Relaxed crystal structures

PrOI (P4/nmm), relaxed in rev-vdW-DF2:
{"group": "P4/nmm", "origin": 2, "cell": {"a": 4.104, "c": 9.193}, "sites": [["Pr", "2c", 0.25, 0.25, 0.1285], ["O", "2a", 0.75, 0.25, 0], ["I", "2c", 0.25, 0.25, 0.6671]]}

LuOCl (Pmmn), relaxed in rev-vdW-DF2:
{"group": "Pmmn", "origin": 2, "cell": {"a": 4.119, "b": 3.667, "c": 8.306}, "sites": [["Lu", "2b", 0.25, 0.75, 0.1237], ["O", "2a", 0.25, 0.25, 0.9655], ["Cl", "2a", 0.25, 0.25, 0.3486]]}

LuOF (R-3m), relaxed in rev-vdW-DF2:
{"group": "R-3m", "cell": {"a": 3.629, "c": 22.149}, "sites": [["Lu", "6c", 0, 0, 0.1027], ["O", "6c", 0, 0, 0.2037], ["F", "6c", 0, 0, 0.3846]]}

YOCl (P4/nmm), relaxed in rev-vdW-DF2:
{"group": "P4/nmm", "origin": 2, "cell": {"a": 3.889, "c": 6.641}, "sites": [["Y", "2c", 0.25, 0.25, 0.1678], ["O", "2a", 0.75, 0.25, 0], ["Cl", "2c", 0.25, 0.25, 0.6279]]}

AcOBr (P4/nmm), relaxed in rev-vdW-DF2:
{"group": "P4/nmm", "origin": 2, "cell": {"a": 4.293, "c": 7.496}, "sites": [["Ac", "2c", 0.25, 0.25, 0.1667], ["O", "2a", 0.75, 0.25, 0], ["Br", "2c", 0.25, 0.25, 0.6337]]}

LuOF (P4/nmm), relaxed in rev-vdW-DF2:
{"group": "P4/nmm", "origin": 2, "cell": {"a": 3.779, "c": 5.382}, "sites": [["Lu", "2c", 0.25, 0.25, 0.2095], ["O", "2a", 0.75, 0.25, 0], ["F", "2b", 0.75, 0.25, 0.5]]}
